Relaxed structures from a DFT study of interstitial N at the 1/2⟨111⟩ screw dislocation in Mo (Im-3m)

They can include metastable forms and reference structures, such as a clean host or a free molecule. Learned potentials proposed many of the starting structures, and made any amorphous part.

The defect in the dipole's cell (Mo693N), relaxed in PBEsol with the first 486 atoms held:
694
Lattice="26.8772 -24.396 1.3538 26.8772 24.396 -1.3538 0 0 8.1315" pbc="T T T"
Mo 27.551 21.079 -1.038
Mo 37.763 12.198 -0.619
Mo 18.612 9.994 -0.378
Mo 33.944 9.976 -0.445
Mo 33.944 14.419 -0.445
Mo 18.619 5.584 -0.28
Mo 22.465 7.778 -0.258
Mo 30.125 7.75 -0.296
Mo 26.304 9.98 -0.275
Mo 22.466 12.197 -0.3
Mo 30.128 12.197 -0.337
Mo 26.304 14.414 -0.275
Mo 22.464 16.616 -0.258
Mo 30.125 16.645 -0.294
Mo 26.291 5.543 -0.197
Mo 26.291 18.851 -0.195
Mo 30.104 21.093 -0.162
Mo 18.591 1.157 -0.052
Mo 9.552 3.385 -0.087
Mo 22.445 3.35 -0.132
Mo 26.25 1.105 -0.048
Mo 26.25 23.29 -0.046
Mo 9.573 7.785 0.066
Mo 18.54 -3.298 0.217
Mo 14.756 -1.093 0.219
Mo 13.46 5.582 0.335
Mo 13.452 9.99 0.295
Mo 36.489 9.981 0.348
Mo 36.489 14.414 0.348
Mo 4.481 -1.073 0.375
Mo 50.574 -1.123 0.409
Mo 14.707 -5.544 0.492
Mo 8.275 1.167 0.533
Mo 17.328 7.789 0.514
Mo 32.672 7.75 0.537
Mo 17.321 12.197 0.467
Mo 32.672 12.197 0.495
Mo 32.671 16.646 0.538
Mo 4.43 3.369 0.609
Mo 21.183 9.991 0.593
Mo 28.854 9.975 0.601
Mo 25.027 12.197 0.622
Mo 21.183 14.403 0.593
Mo 28.854 14.42 0.602
Mo 10.887 -7.77 0.749
Mo 13.476 1.164 0.683
Mo 17.332 3.379 0.684
Mo 28.844 5.531 0.683
Mo 21.181 5.573 0.682
Mo 25.023 7.767 0.661
Mo 25.022 16.627 0.661
Mo 28.843 18.864 0.685
Mo 10.882 -3.336 0.824
Mo 24.998 3.333 0.777
Mo 8.274 5.585 0.841
Mo 24.997 21.062 0.779
Mo 24.946 -1.106 0.948
Mo 21.143 1.14 0.86
Mo 7.066 -5.528 0.996
Mo 17.288 -1.068 1.019
Mo 24.905 -18.852 1.096
Mo 24.905 -5.544 1.097
Mo 21.092 -3.304 1.065
Mo 12.16 3.405 1.129
Mo 12.16 7.783 1.13
Mo 39.037 9.986 1.128
Mo 32.578 -18.811 1.182
Mo 21.071 -16.646 1.194
Mo 28.732 -16.617 1.158
Mo 24.893 -14.415 1.175
Mo 21.069 -12.198 1.237
Mo 28.731 -12.198 1.2
Mo 24.893 -9.98 1.175
Mo 21.071 -7.75 1.196
Mo 28.732 -7.779 1.159
Mo 7.031 -1.067 1.238
Mo 17.253 -14.42 1.345
Mo 32.585 -14.402 1.279
Mo 17.252 -9.977 1.346
Mo 17.254 -5.528 1.26
Mo 16.033 9.992 1.327
Mo 35.216 12.198 1.302
Mo 35.217 16.638 1.335
Mo 13.438 -3.337 1.432
Mo 3.176 1.141 1.397
Mo 16.046 5.584 1.418
Mo 31.4 9.973 1.448
Mo 31.4 14.422 1.449
Mo 13.434 -12.198 1.52
Mo 13.433 -7.771 1.506
Mo 19.9 7.787 1.502
Mo 23.747 9.985 1.53
Mo 19.897 12.197 1.456
Mo 27.58 12.197 1.513
Mo 23.747 14.409 1.53
Mo 31.394 18.871 1.538
Mo 10.846 1.166 1.581
Mo 6.988 3.379 1.576
Mo 19.891 3.368 1.649
Mo 23.737 5.558 1.61
Mo 27.576 7.757 1.552
Mo 27.576 16.637 1.553
Mo 23.736 18.836 1.611
Mo 16.045 1.166 1.726
Mo 27.551 3.316 1.671
Mo 27.551 21.079 1.672
Mo 27.5 -23.273 1.845
Mo 9.613 -5.544 1.763
Mo 27.5 -1.123 1.845
Mo 23.697 1.122 1.766
Mo 23.645 -21.079 1.938
Mo 23.645 -3.317 1.94
Mo 19.838 -1.074 1.882
Mo 10.861 5.582 1.923
Mo 41.585 9.981 1.909
Mo 27.46 -18.837 2
Mo 27.46 -5.559 2.001
Mo 5.78 -3.297 2.04
Mo 9.564 -1.092 2.039
Mo 23.621 -16.638 2.058
Mo 31.297 -16.608 2.109
Mo 27.449 -14.409 2.081
Mo 23.616 -12.198 2.098
Mo 27.449 -9.986 2.081
Mo 23.62 -7.758 2.059
Mo 19.802 -5.525 2.075
Mo 15.989 -3.308 2.129
Mo 37.763 12.198 2.091
Mo 19.796 -14.423 2.162
Mo 31.3 -12.198 2.155
Mo 19.796 -9.974 2.163
Mo 1.927 -1.089 2.201
Mo 14.747 7.785 2.193
Mo 35.164 -14.403 2.285
Mo 15.981 -12.198 2.309
Mo 15.98 -7.759 2.277
Mo 51.823 1.105 2.303
Mo 5.729 1.157 2.31
Mo 14.768 3.384 2.347
Mo 18.612 9.994 2.332
Mo 33.944 9.976 2.265
Mo 33.944 14.419 2.266
Mo 18.619 5.584 2.431
Mo 30.125 7.75 2.415
Mo 26.304 9.98 2.436
Mo 22.466 12.197 2.411
Mo 30.128 12.197 2.373
Mo 26.304 14.414 2.436
Mo 30.125 16.645 2.417
Mo 12.16 -9.986 2.483
Mo 12.16 -5.555 2.483
Mo 12.159 -1.109 2.486
Mo 26.291 5.543 2.514
Mo 22.465 7.778 2.452
Mo 22.464 16.616 2.452
Mo 26.291 18.851 2.515
Mo 30.104 21.093 2.549
Mo 9.552 3.385 2.624
Mo 22.445 3.35 2.579
Mo 26.25 1.105 2.663
Mo 18.591 1.157 2.659
Mo 26.25 23.29 2.665
Mo 26.199 -21.062 2.832
Mo 8.331 -3.307 2.838
Mo 26.198 -3.333 2.834
Mo 22.392 -1.089 2.766
Mo 9.573 7.785 2.777
Mo 22.353 -18.865 2.926
Mo 30.016 -18.822 2.929
Mo 26.174 -16.628 2.949
Mo 26.174 -7.768 2.95
Mo 22.352 -5.531 2.928
Mo 18.54 -3.298 2.928
Mo 14.756 -1.093 2.93
Mo 22.342 -14.42 3.009
Mo 30.013 -14.404 3.018
Mo 26.17 -12.198 2.989
Mo 22.342 -9.975 3.01
Mo 30.013 -9.992 3.018
Mo 13.46 5.582 3.046
Mo 13.452 9.99 3.005
Mo 18.525 -16.647 3.072
Mo 33.869 -16.606 3.099
Mo 18.525 -12.198 3.116
Mo 33.875 -12.198 3.144
Mo 18.525 -7.75 3.074
Mo 4.481 -1.073 3.086
Mo 50.574 -1.123 3.12
Mo 36.489 9.981 3.058
Mo 36.489 14.414 3.059
Mo 14.707 -5.544 3.203
Mo 8.275 1.167 3.243
Mo 17.328 7.789 3.224
Mo 32.672 7.75 3.247
Mo 17.321 12.197 3.178
Mo 32.672 12.197 3.205
Mo 32.671 16.646 3.249
Mo 37.745 -14.406 3.317
Mo 14.708 -9.982 3.263
Mo 4.43 3.369 3.32
Mo 21.183 9.991 3.303
Mo 28.854 9.975 3.312
Mo 25.027 12.197 3.332
Mo 21.183 14.403 3.303
Mo 28.854 14.42 3.313
Mo 13.476 1.164 3.394
Mo 17.332 3.379 3.394
Mo 28.844 5.531 3.393
Mo 21.181 5.573 3.393
Mo 25.023 7.767 3.371
Mo 25.022 16.627 3.372
Mo 28.844 18.864 3.396
Mo 10.887 -7.77 3.459
Mo 10.882 -3.336 3.535
Mo 24.998 3.333 3.488
Mo 24.997 21.062 3.489
Mo 21.143 1.14 3.571
Mo 8.274 5.585 3.552
Mo 28.753 -21.045 3.743
Mo 7.066 -5.528 3.707
Mo 17.288 -1.068 3.73
Mo 24.946 -1.106 3.658
Mo 24.905 -18.852 3.806
Mo 24.905 -5.544 3.808
Mo 21.092 -3.304 3.775
Mo 12.16 3.405 3.839
Mo 12.16 7.783 3.84
Mo 39.037 9.986 3.839
Mo 32.578 -18.811 3.893
Mo 21.071 -16.646 3.905
Mo 28.732 -16.617 3.869
Mo 24.893 -14.415 3.885
Mo 21.069 -12.198 3.948
Mo 28.731 -12.198 3.911
Mo 24.893 -9.98 3.886
Mo 21.071 -7.75 3.906
Mo 28.732 -7.779 3.869
Mo 7.031 -1.067 3.949
Mo 32.585 -14.402 3.989
Mo 17.254 -5.528 3.97
Mo 16.033 9.992 4.037
Mo 35.216 12.198 4.013
Mo 35.217 16.638 4.045
Mo 17.253 -14.42 4.055
Mo 17.253 -9.977 4.056
Mo 13.438 -3.337 4.143
Mo 3.176 1.141 4.108
Mo 16.046 5.584 4.129
Mo 13.434 -12.198 4.23
Mo 13.433 -7.771 4.217
Mo 19.9 7.787 4.213
Mo 23.747 9.985 4.24
Mo 31.4 9.973 4.158
Mo 19.897 12.197 4.166
Mo 27.58 12.197 4.223
Mo 23.747 14.409 4.24
Mo 31.4 14.422 4.159
Mo 31.394 18.871 4.248
Mo 10.846 1.166 4.292
Mo 6.988 3.379 4.286
Mo 23.737 5.558 4.321
Mo 27.576 7.757 4.262
Mo 27.576 16.637 4.264
Mo 23.736 18.836 4.321
Mo 16.045 1.166 4.437
Mo 27.551 3.316 4.381
Mo 19.891 3.368 4.359
Mo 27.551 21.079 4.383
Mo 9.613 -5.544 4.473
Mo 23.697 1.122 4.476
Mo 27.5 -23.273 4.556
Mo 23.645 -21.079 4.649
Mo 19.838 -1.074 4.593
Mo 27.5 -1.123 4.556
Mo 10.861 5.582 4.634
Mo 41.585 9.981 4.619
Mo 27.46 -18.837 4.71
Mo 27.46 -5.559 4.711
Mo 23.645 -3.317 4.651
Mo 9.564 -1.092 4.749
Mo 23.621 -16.638 4.768
Mo 31.297 -16.608 4.82
Mo 27.449 -14.409 4.792
Mo 23.616 -12.198 4.809
Mo 27.449 -9.986 4.792
Mo 23.62 -7.758 4.77
Mo 19.802 -5.525 4.785
Mo 5.78 -3.298 4.751
Mo 15.989 -3.308 4.839
Mo 37.763 12.198 4.802
Mo 19.796 -14.423 4.873
Mo 31.3 -12.198 4.865
Mo 19.796 -9.974 4.874
Mo 1.927 -1.089 4.911
Mo 14.747 7.785 4.903
Mo 35.164 -14.403 4.996
Mo 15.981 -12.198 5.019
Mo 15.98 -7.759 4.987
Mo 51.823 1.105 5.013
Mo 5.729 1.157 5.021
Mo 18.612 9.994 5.043
Mo 33.944 9.976 4.976
Mo 33.944 14.419 4.976
Mo 14.768 3.384 5.058
Mo 18.619 5.584 5.141
Mo 30.125 7.75 5.125
Mo 26.304 9.98 5.146
Mo 22.466 12.197 5.121
Mo 30.128 12.197 5.084
Mo 26.304 14.414 5.146
Mo 30.125 16.645 5.127
Mo 12.16 -9.986 5.193
Mo 12.16 -5.555 5.193
Mo 12.159 -1.109 5.196
Mo 26.291 5.543 5.224
Mo 22.465 7.778 5.163
Mo 22.464 16.616 5.163
Mo 26.291 18.851 5.226
Mo 9.552 3.385 5.334
Mo 22.445 3.35 5.289
Mo 30.104 21.093 5.259
Mo 26.25 1.105 5.373
Mo 18.591 1.157 5.369
Mo 26.25 23.29 5.375
Mo 26.199 -21.062 5.543
Mo 8.331 -3.307 5.549
Mo 26.198 -3.333 5.544
Mo 22.392 -1.089 5.476
Mo 9.573 7.785 5.487
Mo 22.353 -18.865 5.636
Mo 30.016 -18.822 5.64
Mo 22.352 -5.531 5.639
Mo 18.54 -3.298 5.638
Mo 14.756 -1.093 5.64
Mo 26.174 -16.628 5.66
Mo 22.342 -14.42 5.719
Mo 30.013 -14.404 5.729
Mo 26.17 -12.198 5.7
Mo 22.342 -9.975 5.72
Mo 30.013 -9.992 5.729
Mo 26.174 -7.768 5.661
Mo 13.452 9.99 5.716
Mo 18.525 -16.647 5.783
Mo 33.869 -16.606 5.809
Mo 18.525 -12.198 5.827
Mo 18.525 -7.75 5.785
Mo 4.481 -1.073 5.796
Mo 50.574 -1.123 5.83
Mo 13.46 5.582 5.756
Mo 36.489 9.981 5.769
Mo 36.489 14.414 5.769
Mo 33.875 -12.198 5.854
Mo 14.707 -5.544 5.913
Mo 17.328 7.789 5.935
Mo 17.321 12.197 5.888
Mo 32.672 12.197 5.916
Mo 37.745 -14.406 6.027
Mo 14.708 -9.982 5.973
Mo 8.275 1.167 5.954
Mo 4.43 3.369 6.03
Mo 32.672 7.75 5.958
Mo 21.183 9.991 6.014
Mo 28.854 9.975 6.022
Mo 25.027 12.197 6.043
Mo 21.183 14.403 6.014
Mo 28.854 14.42 6.024
Mo 32.671 16.646 5.96
Mo 13.476 1.164 6.105
Mo 17.332 3.379 6.105
Mo 28.844 5.531 6.104
Mo 21.181 5.573 6.103
Mo 25.023 7.767 6.082
Mo 25.022 16.627 6.083
Mo 28.844 18.864 6.107
Mo 10.887 -7.77 6.17
Mo 10.882 -3.336 6.245
Mo 24.998 3.333 6.198
Mo 24.997 21.062 6.2
Mo 21.143 1.14 6.281
Mo 8.274 5.585 6.262
Mo 7.066 -5.528 6.417
Mo 17.288 -1.068 6.44
Mo 24.946 -1.106 6.369
Mo 28.753 -21.045 6.454
Mo 24.905 -18.852 6.517
Mo 24.905 -5.544 6.518
Mo 21.092 -3.304 6.486
Mo 39.037 9.986 6.549
Mo 32.578 -18.811 6.603
Mo 21.071 -16.646 6.615
Mo 28.732 -16.617 6.579
Mo 24.893 -14.415 6.596
Mo 28.731 -12.198 6.621
Mo 24.893 -9.98 6.596
Mo 21.071 -7.75 6.617
Mo 28.732 -7.779 6.58
Mo 12.16 3.405 6.55
Mo 12.16 7.783 6.551
Mo 32.585 -14.402 6.7
Mo 21.069 -12.198 6.658
Mo 17.254 -5.528 6.681
Mo 7.031 -1.067 6.659
Mo 16.033 9.992 6.748
Mo 35.216 12.198 6.724
Mo 17.253 -14.42 6.766
Mo 17.253 -9.977 6.767
Mo 3.176 1.141 6.819
Mo 16.046 5.584 6.839
Mo 35.217 16.638 6.756
Mo 13.434 -12.198 6.941
Mo 13.433 -7.771 6.927
Mo 13.438 -3.337 6.854
Mo 19.9 7.787 6.924
Mo 31.4 9.973 6.869
Mo 19.897 12.197 6.877
Mo 27.58 12.197 6.934
Mo 31.4 14.422 6.87
Mo 10.846 1.166 7.003
Mo 6.988 3.379 6.997
Mo 23.737 5.558 7.032
Mo 27.576 7.757 6.973
Mo 23.747 9.985 6.951
Mo 23.747 14.409 6.951
Mo 27.576 16.637 6.974
Mo 23.736 18.836 7.032
Mo 31.394 18.871 6.959
Mo 16.045 1.166 7.148
Mo 27.551 3.316 7.092
Mo 19.891 3.368 7.07
Mo 9.613 -5.544 7.184
Mo 23.697 1.122 7.187
Mo 27.5 -23.273 7.266
Mo 19.838 -1.074 7.304
Mo 27.5 -1.123 7.266
Mo 10.861 5.582 7.345
Mo 41.585 9.981 7.329
Mo 23.645 -21.079 7.359
Mo 27.46 -18.837 7.421
Mo 27.46 -5.559 7.421
Mo 23.645 -3.317 7.361
Mo 23.621 -16.638 7.479
Mo 31.297 -16.608 7.53
Mo 27.449 -14.409 7.502
Mo 23.616 -12.198 7.519
Mo 27.449 -9.986 7.502
Mo 23.62 -7.758 7.48
Mo 19.802 -5.525 7.496
Mo 5.78 -3.297 7.462
Mo 15.989 -3.308 7.55
Mo 9.564 -1.092 7.46
Mo 19.796 -14.423 7.583
Mo 31.3 -12.198 7.575
Mo 19.796 -9.974 7.584
Mo 1.927 -1.089 7.622
Mo 14.747 7.785 7.614
Mo 35.164 -14.403 7.705
Mo 15.981 -12.198 7.729
Mo 15.98 -7.759 7.698
Mo 51.823 1.105 7.724
Mo 5.729 1.157 7.732
Mo 14.768 3.384 7.769
Mo 12.16 -9.986 7.904
Mo 12.16 -5.555 7.904
Mo 12.159 -1.109 7.907
Mo 22.392 -1.089 8.187
Mo 26.199 -21.062 8.253
Mo 22.353 -18.865 8.346
Mo 22.352 -5.531 8.349
Mo 8.33 -3.307 8.26
Mo 26.198 -3.333 8.254
Mo 30.016 -18.822 8.35
Mo 26.174 -16.628 8.37
Mo 22.342 -14.42 8.429
Mo 30.013 -14.404 8.439
Mo 26.17 -12.198 8.41
Mo 22.342 -9.975 8.43
Mo 30.013 -9.992 8.439
Mo 26.174 -7.768 8.371
Mo 18.525 -16.647 8.493
Mo 33.869 -16.606 8.519
Mo 18.525 -12.198 8.537
Mo 18.525 -7.75 8.495
Mo 33.875 -12.198 8.564
Mo 37.745 -14.406 8.737
Mo 14.708 -9.982 8.684
Mo 28.753 -21.045 9.164
Mo 14.742 12.195 -0.548
Mo 18.614 14.399 -0.373
Mo 30.104 3.306 -0.173
Mo 44.134 5.533 -0.084
Mo 40.318 3.342 0.099
Mo 40.31 7.771 0.154
Mo 46.768 -3.369 0.316
Mo 36.489 5.55 0.397
Mo 42.964 -1.147 0.47
Mo 46.718 1.077 0.549
Mo 37.743 -9.996 0.602
Mo 37.728 -5.613 0.558
Mo 36.449 1.102 0.62
Mo 32.655 3.302 0.662
Mo 46.683 5.526 0.725
Mo 21.182 18.821 0.692
Mo 41.63 -7.791 0.846
Mo 28.805 1.089 0.837
Mo 42.867 3.315 0.802
Mo 32.611 -1.154 0.91
Mo 42.858 7.76 0.926
Mo 28.753 -3.35 1.024
Mo 45.499 -5.587 1.094
Mo 41.665 -3.381 1.064
Mo 39.028 1.122 1.124
Mo 39.036 5.559 1.127
Mo 32.573 -5.587 1.158
Mo 36.443 -3.392 1.184
Mo 49.32 -3.351 1.229
Mo 32.582 -9.996 1.272
Mo 45.474 -1.155 1.347
Mo 35.216 7.76 1.33
Mo 16.036 14.4 1.332
Mo 36.454 -12.2 1.448
Mo 36.442 -7.796 1.408
Mo 49.27 1.089 1.418
Mo 35.207 3.316 1.454
Mo 31.393 5.528 1.529
Mo 19.903 16.606 1.509
Mo 41.623 1.106 1.643
Mo 45.418 3.302 1.593
Mo 40.33 -9.995 1.651
Mo 40.346 -5.599 1.709
Mo 31.358 1.077 1.704
Mo 35.161 -1.154 1.792
Mo 44.211 -7.794 1.88
Mo 31.307 -3.37 1.938
Mo 41.584 5.548 1.86
Mo 31.293 -7.789 2.101
Mo 44.214 -3.385 2.088
Mo 37.764 7.772 2.103
Mo 35.139 -5.592 2.164
Mo 48.019 -1.14 2.232
Mo 37.759 3.344 2.161
Mo 14.743 12.195 2.163
Mo 35.16 -9.996 2.278
Mo 40.382 -1.123 2.303
Mo 33.94 5.531 2.34
Mo 18.614 14.4 2.338
Mo 44.167 1.076 2.42
Mo 47.97 3.304 2.428
Mo 39.037 -12.2 2.482
Mo 39.037 -7.793 2.482
Mo 39.037 -3.427 2.482
Mo 33.907 1.077 2.544
Mo 30.104 3.305 2.537
Mo 44.133 5.531 2.626
Mo 30.055 -1.139 2.733
Mo 37.689 -1.12 2.655
Mo 42.934 -5.592 2.8
Mo 40.314 3.343 2.804
Mo 30.014 -5.574 2.918
Mo 33.86 -3.384 2.875
Mo 40.31 7.771 2.863
Mo 46.766 -3.371 3.026
Mo 33.862 -7.793 3.083
Mo 36.49 5.549 3.106
Mo 42.912 -1.155 3.17
Mo 37.743 -9.995 3.313
Mo 37.727 -5.599 3.255
Mo 36.451 1.107 3.321
Mo 46.716 1.076 3.26
Mo 32.655 3.303 3.371
Mo 46.682 5.527 3.436
Mo 21.181 18.821 3.402
Mo 28.804 1.089 3.547
Mo 42.867 3.315 3.512
Mo 41.632 -7.797 3.556
Mo 32.599 -1.154 3.617
Mo 42.858 7.759 3.637
Mo 28.754 -3.35 3.736
Mo 45.5 -5.588 3.806
Mo 41.63 -3.392 3.778
Mo 39.046 1.12 3.838
Mo 39.037 5.559 3.839
Mo 32.574 -5.586 3.869
Mo 36.409 -3.379 3.899
Mo 49.32 -3.35 3.94
Mo 32.582 -9.996 3.983
Mo 35.216 7.761 4.041
Mo 16.036 14.399 4.044
Mo 36.444 -7.79 4.118
Mo 45.463 -1.155 4.054
Mo 49.269 1.089 4.129
Mo 36.455 -12.2 4.159
Mo 35.206 3.316 4.164
Mo 31.392 5.527 4.24
Mo 19.904 16.606 4.221
Mo 41.624 1.101 4.343
Mo 45.418 3.302 4.302
Mo 40.33 -9.996 4.362
Mo 40.346 -5.613 4.406
Mo 31.356 1.078 4.415
Mo 35.11 -1.145 4.493
Mo 44.211 -7.795 4.589
Mo 31.305 -3.368 4.648
Mo 41.585 5.55 4.569
Mo 31.293 -7.789 4.811
Mo 44.208 -3.379 4.789
Mo 37.764 7.771 4.813
Mo 35.144 -5.594 4.87
Mo 48.02 -1.14 4.94
Mo 37.756 3.343 4.866
Mo 14.742 12.195 4.874
Mo 35.16 -9.998 4.987
Mo 40.364 -1.146 5.029
Mo 33.94 5.533 5.049
Mo 18.614 14.399 5.049
Mo 44.162 1.074 5.127
Mo 47.97 3.305 5.138
Mo 39.037 -12.201 5.193
Mo 39.035 -7.794 5.191
Mo 38.978 -3.477 5.159
Mo 30.103 3.306 5.247
Mo 37.596 -1.046 5.304
Mo 33.903 1.08 5.255
Mo 44.133 5.531 5.337
Mo 30.053 -1.139 5.446
Mo 42.932 -5.593 5.509
Mo 40.312 3.34 5.514
Mo 30.015 -5.574 5.629
Mo 33.859 -3.38 5.591
Mo 40.311 7.772 5.574
Mo 46.767 -3.368 5.736
Mo 33.863 -7.795 5.794
Mo 36.488 5.55 5.818
Mo 42.916 -1.159 5.879
Mo 37.743 -9.996 6.023
Mo 37.73 -5.606 5.98
Mo 36.437 1.119 6.041
Mo 46.715 1.076 5.969
Mo 32.653 3.305 6.084
Mo 46.682 5.526 6.146
Mo 21.181 18.821 6.112
Mo 42.87 3.32 6.219
Mo 41.632 -7.797 6.266
Mo 32.602 -1.154 6.335
Mo 28.805 1.089 6.258
Mo 42.858 7.76 6.348
Mo 28.752 -3.349 6.446
Mo 45.497 -5.587 6.515
Mo 41.675 -3.406 6.48
N 39.038 -1.892 6.547
Mo 39.038 1.157 6.546
Mo 39.037 5.557 6.549
Mo 32.576 -5.586 6.58
Mo 36.399 -3.405 6.614
Mo 49.321 -3.35 6.649
Mo 32.582 -9.996 6.693
Mo 36.442 -7.796 6.829
Mo 45.472 -1.154 6.76
Mo 49.269 1.089 6.838
Mo 35.216 7.76 6.751
Mo 16.037 14.398 6.755
Mo 36.455 -12.201 6.869
Mo 35.203 3.32 6.878
Mo 19.903 16.606 6.931
Mo 45.421 3.304 7.012
Mo 31.392 5.527 6.95
Mo 40.331 -9.996 7.072
Mo 40.344 -5.605 7.116
Mo 31.358 1.077 7.126
Mo 41.637 1.118 7.054
Mo 35.158 -1.158 7.216
Mo 44.211 -7.796 7.3
Mo 41.586 5.549 7.28
Mo 31.306 -3.367 7.359
Mo 31.293 -7.789 7.521
Mo 44.215 -3.381 7.503
Mo 37.764 7.772 7.524
Mo 35.141 -5.592 7.585
Mo 37.761 3.341 7.583
Mo 35.16 -9.997 7.698
Mo 48.021 -1.14 7.651
Mo 40.479 -1.046 7.79
Mo 44.171 1.08 7.84
Mo 47.971 3.305 7.849
Mo 33.941 5.531 7.76
Mo 39.036 -12.201 7.903
Mo 39.038 -7.793 7.904
Mo 39.095 -3.475 7.936
Mo 33.912 1.074 7.968
Mo 37.711 -1.142 8.062
Mo 42.929 -5.594 8.224
Mo 30.054 -1.139 8.156
Mo 30.015 -5.574 8.34
Mo 33.866 -3.378 8.306
Mo 33.862 -7.794 8.505
